Relaxed structures: Fm-3m SrS(100) on P42/mnm TiO2(100)

3 cells of SrS(100) on 4 of TiO2(100), with [001] along [001]; the film is strained by +1.5% and −1.8% in the plane and +0.3% along its normal. The learned potential PET-MAD placed the film on the substrate, for up to three pairs of terminations. DFT then relaxed up to 6 Å on each side of the interface, with the rest of the substrate held and the rest of the film rigid, and the same atoms of each slab alone.

The interface (64 O, 18 S, 18 Sr and 32 Ti atoms), relaxed in r2SCAN+rVV10:
132
Lattice="-5.9148 0 0 -2.9574 -9.175 0 0 0 50.4" pbc="T T F"
O -5.917 -7.46 7.37
O -2.959 -7.46 7.37
O -5.917 -2.873 7.37
O -2.959 -2.873 7.37
Ti -7.397 -6.964 8.345
Ti -4.44 -6.964 8.345
Ti -4.44 -2.377 8.345
Ti -1.482 -2.377 8.345
O -5.912 -5.762 9.127
O -2.955 -5.762 9.127
O -5.912 -1.175 9.127
O -2.955 -1.175 9.127
O -7.393 -8.17 9.714
O -4.435 -8.17 9.714
O -4.435 -3.583 9.714
O -1.478 -3.583 9.714
Ti -5.925 -4.62 10.587
Ti -2.967 -4.62 10.587
Ti -5.925 -0.033 10.587
Ti -2.967 -0.033 10.587
O -7.394 -5.435 11.482
O -4.437 -5.435 11.482
O -4.437 -0.848 11.482
O -1.479 -0.848 11.482
O -5.914 -7.725 11.996
O -2.957 -7.725 11.996
O -5.914 -3.138 11.996
O -2.957 -3.138 11.996
Ti -7.393 -6.881 12.9
Ti -4.436 -6.881 12.9
Ti -4.436 -2.294 12.9
Ti -1.479 -2.294 12.9
O -5.915 -5.983 13.798
O -2.957 -5.983 13.798
O -5.915 -1.396 13.798
O -2.957 -1.396 13.798
O -7.393 -8.277 14.296
O -4.436 -8.277 14.296
O -4.436 -3.689 14.296
O -1.479 -3.689 14.296
Ti -5.915 -4.588 15.194
Ti -2.957 -4.588 15.194
Ti -2.957 0 15.194
Ti 0 0 15.194
O -7.394 -5.485 16.092
O -4.436 -5.485 16.092
O -4.436 -0.898 16.092
O -1.479 -0.898 16.092
O -5.915 -7.779 16.59
O -2.957 -7.779 16.59
O -5.915 -3.192 16.59
O -2.957 -3.192 16.59
Ti -7.393 -6.881 17.488
Ti -4.436 -6.881 17.488
Ti -4.436 -2.294 17.488
Ti -1.479 -2.294 17.488
O -5.915 -5.983 18.386
O -2.957 -5.983 18.386
O -5.915 -1.396 18.386
O -2.957 -1.396 18.386
O -7.393 -8.277 18.884
O -4.436 -8.277 18.884
O -4.436 -3.689 18.884
O -1.479 -3.689 18.884
Ti -5.915 -4.588 19.782
Ti -2.957 -4.588 19.782
Ti -2.957 0 19.782
Ti 0 0 19.782
O -7.393 -5.444 20.666
O -4.436 -5.443 20.689
O -4.436 -0.855 20.689
O -1.478 -0.862 20.723
O -5.891 -7.737 21.177
O -2.98 -7.736 21.176
O -5.941 -3.152 21.231
O -2.93 -3.152 21.231
Ti -7.391 -6.918 22.062
Ti -4.434 -6.884 22.056
Ti -4.435 -2.325 22.132
Ti -1.478 -2.303 22.104
O -5.893 -5.884 22.931
O -2.978 -5.884 22.931
O -5.893 -1.299 23.03
O -2.978 -1.299 23.03
O -7.394 -8.127 23.404
O -4.436 -3.547 23.491
O -4.436 -8.069 23.614
O -1.478 -3.497 23.655
Ti -5.942 -4.704 24.328
Ti -2.929 -4.703 24.328
Ti -2.929 -0.03 24.355
Ti -0.026 -0.03 24.355
O -7.393 -5.483 25.136
O -1.478 -0.715 25.305
O -4.435 -5.056 25.394
O -4.436 -0.176 25.445
Sr -7.387 -7.779 27.912
S -4.429 -7.743 27.897
Sr -1.471 -1.604 27.929
Sr -4.43 -4.715 28.001
S -7.388 -4.622 28.023
S -4.427 -1.711 28.058
Sr -4.429 -7.753 30.94
S -7.386 -7.746 30.928
Sr -7.386 -4.677 30.972
S -4.429 -4.71 30.999
Sr -4.429 -1.638 30.978
S -1.471 -1.614 30.972
Sr -7.386 -7.748 33.978
S -4.429 -7.748 33.978
S -7.386 -4.689 33.978
Sr -4.429 -4.689 33.978
S -4.429 -1.631 33.978
Sr -1.471 -1.631 33.978
S -7.386 -7.748 36.999
Sr -4.429 -7.748 36.999
Sr -7.386 -4.689 36.999
S -4.429 -4.689 36.999
Sr -4.429 -1.631 36.999
S -1.471 -1.631 36.999
Sr -7.382 -7.744 40.022
S -4.424 -7.745 40.006
S -7.381 -4.687 40.006
Sr -4.425 -4.686 40.022
S -4.424 -1.629 40.006
Sr -1.467 -1.627 40.022
S -7.383 -7.746 43.009
Sr -4.426 -7.747 42.964
Sr -7.383 -4.689 42.964
S -4.425 -4.688 43.009
Sr -4.426 -1.63 42.964
S -1.468 -1.629 43.009

The strained slab of Fm-3m SrS(100) alone (18 S and 18 Sr atoms), relaxed in r2SCAN+rVV10:
36
Lattice="-5.9148 0 0 -2.9574 -9.175 0 0 0 28.8" pbc="T T F"
Sr -7.386 -7.737 6.927
S -4.428 -7.736 6.878
S -7.386 -4.676 6.875
Sr -4.429 -4.678 6.928
S -4.428 -1.619 6.877
Sr -1.471 -1.62 6.928
S -7.387 -7.734 9.887
Sr -4.429 -7.738 9.868
Sr -7.386 -4.68 9.867
S -4.429 -4.676 9.887
Sr -4.428 -1.621 9.868
S -1.472 -1.617 9.887
Sr -7.386 -7.734 12.893
S -4.429 -7.734 12.893
S -7.386 -4.676 12.893
Sr -4.429 -4.676 12.893
S -4.429 -1.618 12.893
Sr -1.472 -1.618 12.893
S -7.386 -7.734 15.915
Sr -4.429 -7.734 15.915
Sr -7.386 -4.676 15.915
S -4.429 -4.676 15.915
Sr -4.429 -1.618 15.915
S -1.472 -1.618 15.915
Sr -7.382 -7.731 18.938
S -4.424 -7.732 18.922
S -7.382 -4.674 18.922
Sr -4.425 -4.673 18.938
S -4.424 -1.615 18.922
Sr -1.468 -1.614 18.938
S -7.383 -7.733 21.925
Sr -4.426 -7.734 21.88
Sr -7.383 -4.675 21.88
S -4.426 -4.674 21.925
Sr -4.426 -1.617 21.88
S -1.468 -1.616 21.925
